Relaxed structures: Fm-3m ScSb(100) on P4mm BaTiO3(100)

1 cell of ScSb(100) on 1 of BaTiO3(100), with [01-1] along [010]; the film is strained by −2.8% and −4.2% in the plane and +1.4% along its normal. The learned potential PET-MAD placed the film on the substrate, for up to three pairs of terminations. DFT then relaxed up to 6 Å on each side of the interface, with the rest of the substrate held and the rest of the film rigid, and the same atoms of each slab alone.

The interface (5 Ba, 15 O, 4 Sb, 4 Sc and 5 Ti atoms), relaxed in r2SCAN+rVV10:
33
Lattice="3.9762 0 0 0 4.0379 0 0 0 43.2" pbc="T T F"
O 1.981 1.968 6.742
Ba 0.01 0.02 6.787
Ti 2.004 2.074 8.635
O 1.986 3.969 8.645
O 3.968 1.98 8.653
Ba 0.004 0.014 10.692
O 1.986 1.972 10.682
O 0 1.974 12.653
Ti 1.988 2.087 12.653
O 1.988 3.953 12.653
Ba 0 0.013 14.641
O 1.988 1.974 14.641
O 0 1.974 16.629
Ti 1.988 2.087 16.629
O 1.988 3.953 16.629
Ba 0 0.013 18.617
O 1.988 1.974 18.617
O 0.027 1.98 20.616
Ti 1.95 2.069 20.603
O 1.996 3.964 20.614
Ba 3.969 4.032 22.52
O 1.996 1.986 22.605
Ti 1.991 1.996 24.64
O 0.004 1.995 24.675
O 1.991 4.012 24.678
Sc 0.004 4.01 25.993
Sb 1.992 1.993 27.428
Sb 3.975 4.003 30.326
Sc 1.987 1.984 30.366
Sb 1.987 1.984 33.28
Sc 0 4.002 33.394
Sc 1.985 1.989 36.13
Sb 3.974 4.006 36.508

The strained slab of Fm-3m ScSb(100) alone (4 Sb and 4 Sc atoms), relaxed in r2SCAN+rVV10:
8
Lattice="3.9762 0 0 0 4.0379 0 0 0 22.4" pbc="T T F"
Sb 1.987 1.998 6.587
Sc 3.975 4.016 6.905
Sc 1.989 1.995 9.628
Sb 0.001 4.014 9.79
Sb 1.99 1.99 12.634
Sc 0.003 4.009 12.749
Sc 1.988 1.996 15.485
Sb 0.001 4.012 15.863

The interface (5 Ba, 15 O, 4 Sb, 4 Sc and 5 Ti atoms), relaxed in r2SCAN+rVV10:
33
Lattice="3.9762 0 0 0 4.0379 0 0 0 43.2" pbc="T T F"
O 0.096 1.929 6.597
O 2.035 3.887 6.619
Ti 1.912 2.096 6.73
Ba 3.957 0.009 8.53
O 2.011 1.966 8.61
O 0.048 1.962 10.597
Ti 1.919 2.101 10.615
O 2.007 3.935 10.6
Ba 0 0.013 12.583
O 1.988 1.974 12.583
O 0 1.974 14.571
Ti 1.988 2.087 14.571
O 1.988 3.953 14.571
Ba 0 0.013 16.559
O 1.988 1.974 16.559
O 0 1.974 18.547
Ti 1.988 2.087 18.547
O 1.988 3.953 18.547
Ba 0 0.001 20.517
O 1.988 1.994 20.582
Ti 1.989 2.013 22.477
O 0 1.999 22.567
O 1.989 4.011 22.553
Ba 0.001 4.022 24.365
O 1.989 2.002 24.813
Sc 1.988 2.002 26.813
Sb 0.001 4.021 27.62
Sb 1.979 1.998 30.435
Sc 3.967 4.017 30.498
Sb 3.967 4.016 33.406
Sc 1.98 1.996 33.521
Sc 3.965 4.022 36.257
Sb 1.978 2 36.635
